Relaxed surfaces of W18C19 (P-6)

Miller indices refer to the conventional cell with roughly a = 12.7 Å, c = 2.8 Å. A slab's termination, or an adsorbate's site, needn't be the most stable one. Unless it was free, the lattice is the bulk crystal's, which may come from another functional.

A (10-10) slab (19 C and 18 W atoms), relaxed in r2SCAN with the first 14 atoms held:
37
Lattice="2.833 0 0 0 12.704 0 0 0 25.1314" pbc="T T F"
W 0 1.672 10.626
C 1.417 0 10.815
W 0 9.363 11.203
C 1.417 7.685 11.401
W 0 4.344 11.788
C 1.417 2.671 11.977
W 0 12.031 12.356
C 1.417 10.362 12.547
W 0 7.017 12.938
C 1.417 5.349 13.134
W 0 2.007 13.514
C 1.417 0.328 13.701
W 0 9.689 14.09
C 1.417 8.02 14.287
C 1.417 2.963 7.687
W 0 1.313 7.85
C 1.417 12.514 7.995
W 0 8.96 8.424
C 1.417 7.517 8.628
W 0 3.972 8.963
C 1.417 2.37 9.184
W 0 11.713 9.412
C 1.417 10.055 9.653
W 0 6.679 10.019
C 1.417 5.05 10.241
W 0 4.681 14.673
C 1.417 3.006 14.858
W 0 12.384 15.267
C 1.417 10.707 15.445
W 0 7.351 15.845
C 1.417 5.691 16.03
C 1.417 0.736 16.42
W 0 2.306 16.404
W 0 9.922 16.893
C 1.417 8.465 17.014
W 0 4.896 17.482
C 1.417 3.451 17.569

A (10-10) slab (38 C and 36 W atoms), relaxed in r2SCAN with the first 30 atoms held:
74
Lattice="5.6661 0 0 0 12.704 0 0 0 25.742" pbc="T T F"
C 1.417 0 10.815
C 4.25 0 10.815
W 0 9.363 11.203
W 2.833 9.363 11.203
C 1.417 7.685 11.401
C 4.25 7.685 11.401
W 0 4.344 11.788
W 2.833 4.344 11.788
C 1.417 2.671 11.977
C 4.25 2.671 11.977
W 0 12.031 12.356
W 2.833 12.031 12.356
C 1.417 10.362 12.547
C 4.25 10.362 12.547
W 0 7.017 12.938
W 2.833 7.017 12.938
C 1.417 5.349 13.134
C 4.25 5.349 13.134
W 0 2.007 13.514
W 2.833 2.007 13.514
C 1.417 0.328 13.701
C 4.25 0.328 13.701
W 0 9.689 14.09
W 2.833 9.689 14.09
C 1.417 8.02 14.287
C 4.25 8.02 14.287
W 0 4.682 14.678
W 2.833 4.682 14.678
C 1.417 3.017 14.868
C 4.25 3.017 14.868
C 4.25 2.962 7.694
W 0.001 1.294 7.843
W 2.832 1.294 7.843
C 1.417 12.503 8.043
C 4.25 12.541 8.022
W 2.836 8.956 8.424
W 5.663 8.956 8.424
C 1.417 7.515 8.637
C 4.25 7.511 8.637
W 0.004 3.981 8.974
W 2.829 3.981 8.974
C 1.417 2.376 9.109
C 4.25 2.366 9.184
W 0.003 11.713 9.431
W 2.83 11.713 9.431
C 4.25 10.057 9.648
C 1.417 10.055 9.652
W 0 6.687 10.025
W 2.833 6.687 10.025
C 1.417 5.047 10.223
C 4.25 5.011 10.224
W 0.011 1.669 10.633
W 2.822 1.669 10.633
W 0.002 12.38 15.275
W 2.831 12.38 15.275
C 1.417 10.685 15.425
C 4.25 10.724 15.503
W 2.845 7.364 15.853
W 5.654 7.364 15.853
C 1.417 5.676 16.034
C 4.25 5.678 16.029
C 4.25 0.746 16.413
C 1.417 0.756 16.402
W 0 2.303 16.405
W 2.833 2.303 16.405
C 1.417 8.486 16.908
C 4.25 8.439 17.029
W 0.039 9.988 16.991
W 2.794 9.988 16.991
W 0.003 4.886 17.486
W 2.83 4.886 17.486
C 1.417 3.449 17.579
C 4.25 3.449 17.581
C 1.417 10.72 18.201

A (23-50) slab (95 C and 90 W atoms), relaxed in r2SCAN with the first 74 atoms held:
185
Lattice="2.833 0 0 0 55.3754 0 0 0 27.25" pbc="T T F"
C 1.417 30.388 12.308
C 1.417 33.729 12.305
C 1.417 1.457 12.419
C 1.417 4.367 12.431
C 1.417 7.277 12.436
C 1.417 13.125 12.435
C 1.417 16.033 12.43
C 1.417 18.943 12.426
C 1.417 21.86 12.425
C 1.417 24.773 12.43
C 1.417 27.679 12.435
C 1.417 36.438 12.434
C 1.417 39.344 12.433
C 1.417 42.252 12.433
C 1.417 45.184 12.435
C 1.417 48.093 12.433
C 1.417 51.004 12.421
C 1.417 53.918 12.418
C 1.417 10.202 12.676
W 0 0.003 13.285
W 0 2.917 13.269
W 0 5.822 13.276
W 0 8.761 13.265
W 0 11.644 13.267
W 0 14.58 13.274
W 0 17.49 13.269
W 0 20.4 13.263
W 0 23.314 13.267
W 0 26.228 13.275
W 0 29.155 13.261
W 0 34.96 13.259
W 0 37.888 13.274
W 0 40.8 13.269
W 0 43.718 13.274
W 0 46.636 13.271
W 0 49.544 13.27
W 0 52.457 13.289
C 1.417 0.212 14.829
C 1.417 52.247 14.832
C 1.417 17.488 14.945
C 1.417 20.401 14.942
C 1.417 23.316 14.943
C 1.417 43.719 14.949
C 1.417 2.922 14.958
C 1.417 5.827 14.957
C 1.417 8.736 14.957
C 1.417 11.667 14.959
C 1.417 14.576 14.957
C 1.417 26.226 14.955
C 1.417 29.135 14.96
C 1.417 34.984 14.959
C 1.417 37.892 14.954
C 1.417 40.801 14.95
C 1.417 46.632 14.954
C 1.417 49.537 14.959
C 1.417 32.061 15.2
W 0 1.443 15.783
W 0 4.372 15.798
W 0 7.283 15.793
W 0 10.201 15.798
W 0 13.12 15.795
W 0 16.027 15.794
W 0 18.941 15.813
W 0 21.862 15.809
W 0 24.776 15.793
W 0 27.681 15.8
W 0 30.62 15.789
W 0 33.503 15.791
W 0 36.439 15.798
W 0 39.349 15.793
W 0 42.259 15.787
W 0 45.173 15.791
W 0 48.086 15.799
W 0 51.014 15.785
C 1.417 1.455 7.595
C 1.417 4.362 7.592
C 1.417 7.28 7.561
C 1.417 13.127 7.557
C 1.417 16.046 7.586
C 1.417 18.957 7.595
C 1.417 21.869 7.594
C 1.417 24.782 7.595
C 1.417 27.694 7.587
C 1.417 30.6 7.591
C 1.417 33.503 7.588
C 1.417 36.416 7.586
C 1.417 39.365 7.611
C 1.417 48.064 7.615
C 1.417 51.009 7.595
C 1.417 53.923 7.584
C 1.417 10.203 7.669
W 0 2.9 8.201
W 0 5.809 8.201
W 0 8.715 8.225
W 0 11.692 8.222
W 0 14.597 8.198
W 0 17.505 8.198
W 0 20.417 8.202
W 0 23.328 8.203
W 0 26.241 8.201
W 0 29.149 8.199
W 0 32.053 8.195
W 0 34.946 8.202
W 0 37.83 8.211
W 0 49.595 8.216
W 0 52.476 8.202
W 0 55.37 8.198
W 0 40.648 8.261
W 0 46.781 8.266
C 1.417 8.469 9.75
C 1.417 11.935 9.748
C 1.417 0 9.913
C 1.417 2.905 9.92
C 1.417 5.797 9.916
C 1.417 14.608 9.913
C 1.417 17.501 9.917
C 1.417 20.409 9.919
C 1.417 23.322 9.918
C 1.417 26.232 9.917
C 1.417 29.139 9.911
C 1.417 32.055 9.923
C 1.417 34.973 9.908
C 1.417 37.878 9.917
C 1.417 40.804 9.912
C 1.417 46.629 9.916
C 1.417 49.555 9.921
C 1.417 52.464 9.91
C 1.417 43.717 10.088
W 0 1.452 10.743
W 0 4.362 10.748
W 0 7.267 10.73
W 0 13.136 10.726
W 0 16.042 10.745
W 0 18.951 10.745
W 0 21.864 10.744
W 0 24.777 10.746
W 0 27.68 10.747
W 0 36.436 10.744
W 0 39.346 10.749
W 0 42.283 10.728
W 0 45.151 10.732
W 0 51.007 10.746
W 0 53.92 10.74
W 0 30.591 10.768
W 0 33.519 10.765
W 0 48.089 10.755
C 1.417 18.692 17.414
C 1.417 22.104 17.411
C 1.417 39.351 17.404
C 1.417 45.172 17.401
C 1.417 1.515 17.482
C 1.417 4.368 17.493
C 1.417 7.284 17.485
C 1.417 10.187 17.485
C 1.417 13.09 17.484
C 1.417 15.957 17.493
C 1.417 24.843 17.494
C 1.417 27.697 17.484
C 1.417 30.604 17.513
C 1.417 33.528 17.51
C 1.417 36.386 17.511
C 1.417 42.263 17.521
C 1.417 48.155 17.524
C 1.417 50.961 17.479
W 0 0.03 18.244
W 0 17.462 18.182
W 0 23.333 18.178
W 0 29.143 18.246
W 0 40.793 18.25
W 0 43.737 18.245
W 0 52.485 18.196
W 0 2.911 18.286
W 0 5.834 18.258
W 0 8.73 18.251
W 0 11.64 18.253
W 0 14.533 18.26
W 0 26.266 18.271
W 0 32.058 18.261
W 0 34.973 18.258
W 0 37.884 18.26
W 0 46.641 18.259
W 0 49.581 18.288
C 1.417 53.939 18.422
C 1.417 39.325 18.998
C 1.417 45.202 18.998

A (11-20) slab (38 C and 36 W atoms), relaxed in r2SCAN with the first 26 atoms held:
74
Lattice="2.833 0 0 0 22.004 0 0 0 27.4269" pbc="T T F"
W 0 1.163 11.389
C 1.417 12.942 11.714
W 0 20.265 11.728
C 1.417 10.03 12.049
W 0 17.369 12.043
C 1.417 7.14 12.381
W 0 14.481 12.378
C 1.417 4.254 12.717
W 0 11.581 12.715
C 1.417 1.548 12.899
W 0 8.683 13.045
C 1.417 20.233 13.285
W 0 5.791 13.385
W 0 2.88 13.705
C 1.417 17.556 13.722
C 1.417 14.669 14.05
C 1.417 11.775 14.379
W 0 19.118 14.373
C 1.417 8.877 14.716
W 0 16.211 14.722
W 0 13.316 15.049
C 1.417 5.987 15.053
C 1.417 3.099 15.391
W 0 10.421 15.379
W 0 7.53 15.72
C 1.417 0.223 15.966
C 1.417 6.607 7.585
C 1.417 3.677 7.902
W 0 7.957 8.088
C 1.417 0.784 8.236
W 0 5.153 8.36
C 1.417 19.904 8.575
W 0 2.288 8.68
C 1.417 17.017 8.906
W 0 21.416 9.005
C 1.417 14.121 9.241
W 0 18.53 9.345
C 1.417 11.22 9.572
C 1.417 8.304 9.705
W 0 15.644 9.682
C 1.417 5.396 10.049
W 0 12.762 10.017
C 1.417 2.51 10.372
W 0 9.88 10.351
W 0 6.953 10.708
C 1.417 21.619 10.722
W 0 4.059 11.037
C 1.417 18.723 11.047
C 1.417 15.831 11.386
W 0 4.631 16.075
C 1.417 19.316 16.057
W 0 1.711 16.406
C 1.417 16.423 16.382
C 1.417 13.518 16.728
W 0 20.883 16.732
C 1.417 10.639 17.089
W 0 17.967 17.053
C 1.417 7.707 17.316
W 0 15.089 17.385
C 1.417 4.782 17.778
W 0 12.162 17.767
W 0 9.236 17.972
C 1.417 1.946 18.104
W 0 6.364 18.343
C 1.417 21.057 18.445
W 0 3.465 18.685
C 1.417 18.169 18.724
C 1.417 7.889 18.904
W 0 0.579 19.026
C 1.417 15.344 19.058
C 1.417 12.601 19.334
W 0 19.684 19.331
W 0 16.841 19.679
W 0 13.932 19.924

A (12-30) slab (57 C and 54 W atoms), relaxed in r2SCAN with the first 53 atoms held:
111
Lattice="2.833 0 0 0 33.6116 0 0 0 29.0713" pbc="T T F"
W 0 20.339 11.614
W 0 23.252 11.829
C 1.417 2.79 11.967
W 0 26.159 12.032
C 1.417 33.468 11.987
C 1.417 5.69 12.18
W 0 29.056 12.257
C 1.417 8.591 12.395
W 0 31.987 12.467
C 1.417 11.5 12.612
W 0 1.25 12.685
C 1.417 14.405 12.836
W 0 4.177 12.913
W 0 7.079 13.127
C 1.417 17.302 13.06
C 1.417 20.013 13.136
W 0 9.982 13.339
C 1.417 23.345 13.385
W 0 12.887 13.561
C 1.417 26.037 13.717
W 0 15.792 13.788
C 1.417 28.934 13.933
W 0 18.712 13.994
C 1.417 31.835 14.152
C 1.417 1.146 14.374
W 0 24.501 14.428
C 1.417 4.047 14.591
W 0 27.42 14.663
C 1.417 6.951 14.797
W 0 30.324 14.877
C 1.417 9.856 15.013
W 0 33.232 15.1
C 1.417 12.763 15.233
W 0 2.532 15.317
W 0 5.431 15.534
C 1.417 15.664 15.463
C 1.417 18.565 15.687
W 0 8.335 15.772
W 0 11.248 15.987
C 1.417 21.464 16.146
C 1.417 24.397 16.125
W 0 14.155 16.191
C 1.417 27.297 16.338
W 0 17.052 16.415
W 0 19.983 16.625
C 1.417 30.198 16.553
W 0 22.858 16.843
C 1.417 33.108 16.771
C 1.417 2.401 16.994
W 0 25.785 17.071
C 1.417 5.298 17.218
C 1.417 8.009 17.295
W 0 28.687 17.285
C 1.417 8.943 7.588
C 1.417 11.882 7.795
C 1.417 14.788 8.017
W 0 7.613 8.137
C 1.417 17.689 8.228
W 0 10.425 8.304
C 1.417 20.583 8.448
W 0 13.3 8.515
W 0 16.193 8.729
C 1.417 23.478 8.66
W 0 19.09 8.944
C 1.417 26.38 8.879
C 1.417 29.318 9.129
W 0 21.985 9.156
W 0 24.868 9.381
W 0 27.742 9.609
C 1.417 4.38 9.75
C 1.417 7.323 9.773
W 0 30.548 9.876
C 1.417 10.25 10.002
C 1.417 13.154 10.221
W 0 3.043 10.341
C 1.417 16.054 10.443
W 0 5.815 10.49
W 0 8.724 10.722
C 1.417 18.954 10.653
W 0 11.632 10.937
C 1.417 21.859 10.88
C 1.417 24.765 11.086
W 0 14.541 11.159
C 1.417 27.658 11.315
W 0 17.435 11.378
C 1.417 30.576 11.533
W 0 31.583 17.532
C 1.417 11.37 17.601
W 0 0.877 17.708
C 1.417 14.094 17.893
W 0 3.803 17.992
W 0 6.73 18.014
C 1.417 16.941 18.095
C 1.417 19.836 18.343
W 0 12.536 18.46
C 1.417 22.751 18.557
W 0 15.456 18.773
C 1.417 25.596 18.774
C 1.417 28.55 18.892
W 0 18.324 18.963
W 0 21.231 19.197
C 1.417 31.426 19.24
C 1.417 0.672 19.31
W 0 24.132 19.413
C 1.417 3.501 19.591
W 0 27.034 19.636
W 0 29.912 19.854
W 0 32.855 20.078
W 0 2.125 20.217
C 1.417 28.4 20.492
C 1.417 0.639 20.925
